Relaxed surfaces of Cu2TeAs2Se (Pmn21)

Miller indices refer to the conventional cell with roughly a = 4.1 Å, b = 12.1 Å, c = 5.6 Å. A slab's termination, or an adsorbate's site, needn't be the most stable one. Unless it was free, the lattice is the bulk crystal's, which may come from another functional.

A (010) slab (4 As, 4 Cu, 2 Se and 2 Te atoms), relaxed in r2SCAN:
12
Lattice="4.097 0 0 0 5.6122 0 0 0 24.4412" pbc="T T F"
Se 2.048 2.03 7.187
Cu 0 3.051 7.635
As 0 5.032 8.854
As 2.048 0.871 9.283
Cu 2.048 2.297 11.136
Te 0 3.757 11.148
Te 2.048 0.951 13.294
Cu 0 5.103 13.305
As 0 3.677 15.158
As 2.048 2.226 15.587
Cu 2.048 0.245 16.806
Se 0 4.836 17.254

A (010) slab with H added as an adsorbate (8 As, 8 Cu, 1 H, 4 Se and 4 Te atoms), relaxed in r2SCAN with the first 12 atoms held:
25
Lattice="4.097 5.6122 0 -4.097 5.6122 0 0 0 24.4412" pbc="T T F"
Se -2.048 7.643 5.937
Se 2.048 7.643 5.937
Cu 0 3.051 6.385
Cu 0 8.663 6.385
As 0 5.032 7.604
As 0 10.644 7.604
As -2.048 6.483 8.033
As 2.048 6.483 8.033
Te 0 3.757 9.898
Cu -2.048 7.909 9.886
Cu 2.048 7.909 9.886
Te 0 9.369 9.898
Te -2.004 6.541 12.006
Te 2.004 6.541 12.006
Cu 0 10.776 12.032
Cu 0 4.991 12.158
As 0 9.345 13.889
As 0 3.783 14.15
As -2.13 7.878 14.28
As 2.13 7.878 14.28
Cu -1.992 6.078 15.818
Cu 1.992 6.078 15.818
Se 0 10.615 15.921
Se 0 6.201 17.086
H 0 4.789 17.493

A (010) slab with H added as an adsorbate (8 As, 8 Cu, 1 H, 4 Se and 4 Te atoms), relaxed in r2SCAN with the first 12 atoms held:
25
Lattice="4.097 5.6122 0 -4.097 5.6122 0 0 0 24.4412" pbc="T T F"
Se -2.048 7.643 5.937
Se 2.048 7.643 5.937
Cu 0 3.051 6.385
Cu 0 8.663 6.385
As 0 5.032 7.604
As 0 10.644 7.604
As -2.048 6.483 8.033
As 2.048 6.483 8.033
Te 0 3.757 9.898
Cu -2.048 7.909 9.886
Cu 2.048 7.909 9.886
Te 0 9.369 9.898
Te 2.048 6.599 12.015
Cu 0.013 5.149 12.059
Te -2.048 6.62 12.081
Cu -0.013 10.761 12.058
As -0.055 3.781 13.996
As 0.056 9.393 13.995
As -2.048 7.968 14.344
As 2.048 8.094 14.815
Cu 2.048 5.925 15.5
Cu -2.049 6.035 15.597
Se 0.014 5.03 16.04
Se -0.014 10.641 16.039
H -2.049 3.282 16.126

A (010) slab (8 As, 8 Cu, 4 Se and 4 Te atoms), relaxed in r2SCAN with the first 12 atoms held:
24
Lattice="4.097 5.6122 0 -4.097 5.6122 0 0 0 24.4412" pbc="T T F"
Se -2.048 7.643 5.937
Se 2.048 7.643 5.937
Cu 0 3.051 6.385
Cu 0 8.663 6.385
As 0 5.032 7.604
As 0 10.644 7.604
As -2.048 6.483 8.033
As 2.048 6.483 8.033
Te 0 3.757 9.898
Cu -2.048 7.909 9.886
Cu 2.048 7.909 9.886
Te 0 9.369 9.898
Cu 0 5.112 12.046
Te -2.051 6.563 12.045
Te 2.051 6.563 12.045
Cu 0 10.712 12.051
As 0 3.684 13.9
As 0 9.288 13.903
As -2.053 7.836 14.337
As 2.053 7.836 14.337
Cu -2.052 5.854 15.553
Cu 2.052 5.854 15.553
Se 0 4.837 15.994
Se 0 10.437 16.003
